Relaxed structures: P4/mmm TiAl(101) on P6/mmm LaGa2(0001)

7 cells of TiAl(101) on 6 of LaGa2(0001), with [12-1] along [1-100]; the film is strained by −0.1% and −1.6% in the plane and +0.4% along its normal. The learned potential PET-MAD placed the film on the substrate, for up to three pairs of terminations. DFT then relaxed up to 6 Å on each side of the interface, with the rest of the substrate held and the rest of the film rigid, and the same atoms of each slab alone.

The interface (35 Al, 36 Ga, 18 La and 35 Ti atoms), relaxed in r2SCAN+rVV10:
124
Lattice="0 7.4186 0 -12.8494 0 0 0 0 35.84" pbc="T T F"
La -8.565 0.001 6.722
La -4.282 0.001 6.722
La 0.001 0.001 6.722
La -10.707 3.71 6.722
La -6.424 3.71 6.722
La -2.141 3.71 6.722
Ga -10.705 1.233 8.629
Ga -6.422 1.233 8.629
Ga -2.139 1.233 8.629
Ga -12.847 4.942 8.629
Ga -8.564 4.942 8.629
Ga -4.281 4.942 8.629
Ga -12.846 2.468 8.656
Ga -8.563 2.468 8.656
Ga -4.28 2.468 8.656
Ga -10.705 6.178 8.656
Ga -6.421 6.178 8.656
Ga -2.138 6.178 8.656
La -12.842 0 10.969
La -8.558 0 10.969
La -4.275 0 10.969
La -10.7 3.709 10.969
La -6.417 3.709 10.969
La -2.134 3.709 10.969
Ga -10.708 1.236 13.116
Ga -6.425 1.236 13.116
Ga -2.142 1.236 13.116
Ga -8.566 2.473 13.116
Ga -4.283 2.473 13.116
Ga 0 2.473 13.116
Ga -8.566 4.946 13.116
Ga -4.283 4.946 13.116
Ga 0 4.946 13.116
Ga -10.708 6.182 13.116
Ga -6.425 6.182 13.116
Ga -2.142 6.182 13.116
La -8.55 7.412 15.294
La -6.462 3.624 15.425
La -10.66 3.819 15.397
La -4.205 7.415 15.377
La -0.085 7.412 15.358
La -2.123 3.694 15.505
Ga -10.735 1.268 16.927
Ga -6.387 6.164 17.043
Ga -6.463 1.12 17.499
Ga -4.351 2.375 17.527
Ga -4.331 4.879 17.492
Ga -12.749 5.031 17.489
Ga -10.66 6.335 17.477
Ga -2.141 1.244 17.598
Ga -8.644 2.41 17.588
Ga -12.757 2.53 17.567
Ga -8.5 4.985 17.625
Ga -2.11 6.132 17.623
Ti -10.461 1.505 19.628
Ti -4.872 0.477 19.701
Ti -6.677 5.765 19.716
Ti -12.27 6.762 19.701
Al -7.656 1.039 19.834
Al -5.804 3.11 19.774
Al -11.326 4.131 19.779
Al -9.481 6.268 19.815
Ti -3.057 2.592 19.904
Ti -1.206 4.676 19.86
Al -0.342 1.984 19.994
Ti -8.573 3.655 19.966
Al -3.918 5.263 19.971
Al -2.136 7.355 19.951
Ti -9.184 0.476 22.062
Al -11.937 0.977 22.1
Al -4.62 2.066 22.106
Ti -7.348 2.585 22.149
Al -10.145 3.087 22.11
Ti -5.524 4.696 22.106
Al -8.26 5.264 22.136
Ti -11.009 5.737 22.067
Al -0.922 6.307 22.128
Ti -3.706 6.858 22.141
Al -6.443 7.361 22.079
Ti -1.862 1.551 22.195
Ti -0.021 3.652 22.155
Al -2.763 4.201 22.151
Ti -0.664 0.506 24.435
Al -3.418 1.036 24.435
Ti -6.171 1.566 24.435
Al -8.925 2.096 24.435
Ti -11.678 2.626 24.435
Al -1.582 3.156 24.435
Ti -4.335 3.686 24.435
Al -7.089 4.216 24.435
Ti -9.842 4.746 24.435
Al -12.596 5.276 24.435
Ti -2.5 5.806 24.435
Al -5.253 6.335 24.435
Ti -8.007 6.865 24.435
Al -10.76 7.395 24.435
Ti -4.976 0.526 26.729
Ti -10.482 1.586 26.729
Ti -3.14 2.646 26.729
Ti -8.647 3.705 26.729
Ti -1.304 4.765 26.729
Ti -6.811 5.825 26.729
Ti -12.318 6.885 26.729
Al -2.221 -0.001 26.755
Al -7.728 1.059 26.755
Al -0.385 2.119 26.755
Al -5.892 3.179 26.755
Al -11.399 4.238 26.755
Al -4.057 5.298 26.755
Al -9.563 6.358 26.755
Ti -9.292 0.55 29.019
Ti -1.95 1.609 29.019
Ti -7.457 2.669 29.019
Ti -0.114 3.729 29.019
Ti -5.621 4.789 29.019
Ti -11.128 5.849 29.019
Ti -3.786 6.908 29.019
Al -6.549 0.027 29.142
Al -12.056 1.087 29.142
Al -4.713 2.147 29.142
Al -10.22 3.207 29.142
Al -2.878 4.266 29.142
Al -8.384 5.326 29.142
Al -1.042 6.386 29.142

The strained slab of P4/mmm TiAl(101) alone (35 Al and 35 Ti atoms), relaxed in r2SCAN+rVV10:
70
Lattice="0 7.4186 0 -12.8494 0 0 0 0 23.04" pbc="T T F"
Al -7.607 0.953 6.825
Al -0.265 2.013 6.825
Al -5.772 3.072 6.825
Al -11.279 4.133 6.825
Al -3.936 5.192 6.825
Al -9.442 6.252 6.826
Al -2.1 7.311 6.825
Ti -4.865 0.436 6.975
Ti -10.372 1.496 6.974
Ti -3.03 2.556 6.974
Ti -8.537 3.615 6.975
Ti -1.194 4.675 6.975
Ti -6.701 5.736 6.975
Ti -12.208 6.795 6.975
Ti -9.183 0.457 9.218
Al -11.942 0.995 9.206
Ti -1.841 1.517 9.218
Al -4.6 2.055 9.206
Ti -7.348 2.577 9.218
Al -10.107 3.114 9.207
Ti -0.005 3.637 9.218
Al -2.764 4.174 9.206
Ti -5.512 4.697 9.218
Al -8.271 5.234 9.206
Ti -11.019 5.756 9.218
Al -0.929 6.294 9.206
Ti -3.676 6.816 9.218
Al -6.435 7.354 9.207
Ti -0.651 0.493 11.521
Al -3.404 1.022 11.521
Ti -6.158 1.552 11.521
Al -8.911 2.082 11.521
Ti -11.665 2.612 11.521
Al -1.569 3.142 11.521
Ti -4.322 3.672 11.521
Al -7.076 4.202 11.521
Ti -9.829 4.732 11.521
Al -12.582 5.262 11.521
Ti -2.486 5.792 11.521
Al -5.24 6.321 11.521
Ti -7.993 6.851 11.521
Al -10.747 7.381 11.521
Ti -4.962 0.512 13.815
Al -7.715 1.045 13.841
Ti -10.469 1.572 13.815
Al -0.372 2.105 13.841
Ti -3.127 2.632 13.815
Al -5.879 3.165 13.841
Ti -8.634 3.691 13.815
Al -11.386 4.224 13.841
Ti -1.291 4.751 13.815
Al -4.043 5.284 13.841
Ti -6.798 5.811 13.815
Al -9.55 6.344 13.841
Ti -12.305 6.871 13.815
Al -2.208 7.404 13.841
Ti -9.279 0.536 16.105
Ti -1.937 1.595 16.105
Ti -7.444 2.655 16.105
Ti -0.101 3.715 16.105
Ti -5.608 4.775 16.105
Ti -11.115 5.835 16.105
Ti -3.772 6.894 16.105
Al -6.535 0.013 16.228
Al -12.042 1.073 16.228
Al -4.7 2.133 16.228
Al -10.207 3.193 16.228
Al -2.864 4.253 16.228
Al -8.371 5.312 16.228
Al -1.029 6.372 16.228

The interface (35 Al, 36 Ga, 18 La and 35 Ti atoms), relaxed in r2SCAN+rVV10:
124
Lattice="0 7.4186 0 -12.8494 0 0 0 0 35.84" pbc="T T F"
Ga -10.706 1.227 6.584
Ga -6.422 1.227 6.584
Ga -2.139 1.227 6.584
Ga -12.847 2.464 6.583
Ga -8.564 2.464 6.583
Ga -4.281 2.464 6.583
Ga -12.847 4.937 6.584
Ga -8.564 4.937 6.584
Ga -4.281 4.937 6.584
Ga -10.706 6.173 6.583
Ga -6.423 6.173 6.583
Ga -2.139 6.173 6.583
La -10.701 3.708 8.48
La -6.418 3.708 8.48
La -2.135 3.708 8.48
La -12.843 7.418 8.48
La -8.56 7.418 8.48
La -4.277 7.418 8.48
Ga -10.708 1.236 10.649
Ga -6.425 1.236 10.649
Ga -2.142 1.236 10.649
Ga -8.566 2.473 10.649
Ga -4.283 2.473 10.649
Ga 0 2.473 10.649
Ga -8.566 4.946 10.649
Ga -4.283 4.946 10.649
Ga 0 4.946 10.649
Ga -10.708 6.182 10.649
Ga -6.425 6.182 10.649
Ga -2.142 6.182 10.649
La -8.563 0.001 12.848
La -6.42 3.71 12.846
La -4.277 0.006 12.859
La -10.718 3.705 12.854
La -2.139 3.712 12.877
La -0.005 7.413 12.863
Ga -8.582 2.456 14.909
Ga -4.289 2.468 14.934
Ga -0.014 2.453 14.941
Ga -10.711 6.175 14.891
Ga -6.426 6.18 14.919
Ga -2.137 6.185 14.938
Ga -6.439 1.24 15.211
Ga -12.846 4.931 15.22
Ga -8.569 4.939 15.184
Ga -4.271 4.949 15.228
Ga -10.721 1.225 15.275
Ga -2.158 1.243 15.266
La -10.667 3.727 17.216
La -6.405 3.73 17.173
La -8.578 7.359 17.202
La -4.351 7.399 17.238
La -0.031 7.365 17.247
La -2.133 3.751 17.3
Al -4.36 4.433 19.872
Al -9.883 5.514 19.92
Al -2.513 6.55 19.921
Al -0.708 1.283 20.044
Al -6.207 2.265 20.004
Ti -10.778 0.737 20.097
Ti -3.441 1.776 20.087
Ti -8.968 2.851 20.146
Al -11.732 3.352 20.101
Al -8.021 0.204 20.174
Ti -1.595 3.91 20.249
Ti -7.15 4.956 20.156
Ti -12.612 6.034 20.172
Ti -5.301 7.044 20.183
Al -12.342 0.232 22.388
Ti -2.25 0.743 22.367
Al -4.998 1.274 22.377
Ti -7.742 1.799 22.401
Al -10.51 2.33 22.394
Ti -0.414 2.865 22.407
Al -3.183 3.378 22.391
Ti -5.9 3.918 22.363
Al -8.676 4.453 22.383
Ti -11.418 4.988 22.385
Al -1.321 5.535 22.405
Ti -4.066 6.024 22.359
Al -6.84 6.562 22.41
Ti -9.598 7.085 22.387
Al -3.822 0.258 24.7
Ti -6.576 0.788 24.7
Al -9.329 1.317 24.7
Ti -12.083 1.847 24.7
Al -1.987 2.377 24.7
Ti -4.74 2.907 24.7
Al -7.494 3.437 24.7
Ti -10.247 3.967 24.7
Al -0.151 4.497 24.7
Ti -2.905 5.027 24.7
Al -5.658 5.557 24.7
Ti -8.412 6.087 24.7
Al -11.165 6.616 24.7
Ti -1.069 7.146 24.7
Al -8.133 0.28 27.02
Ti -10.887 0.807 26.994
Al -0.79 1.34 27.02
Ti -3.545 1.867 26.994
Al -6.297 2.4 27.02
Ti -9.052 2.927 26.994
Al -11.804 3.46 27.02
Ti -1.709 3.986 26.994
Al -4.461 4.519 27.02
Ti -7.216 5.046 26.994
Al -9.968 5.579 27.02
Ti -12.723 6.106 26.994
Al -2.626 6.639 27.02
Ti -5.38 7.166 26.994
Ti -2.355 0.831 29.284
Ti -7.862 1.891 29.284
Ti -0.519 2.95 29.284
Ti -6.026 4.01 29.284
Ti -11.533 5.07 29.284
Ti -4.19 6.13 29.284
Ti -9.697 7.189 29.284
Al -12.461 0.308 29.407
Al -5.118 1.368 29.407
Al -10.625 2.428 29.407
Al -3.282 3.488 29.407
Al -8.789 4.548 29.407
Al -1.447 5.607 29.407
Al -6.954 6.667 29.407
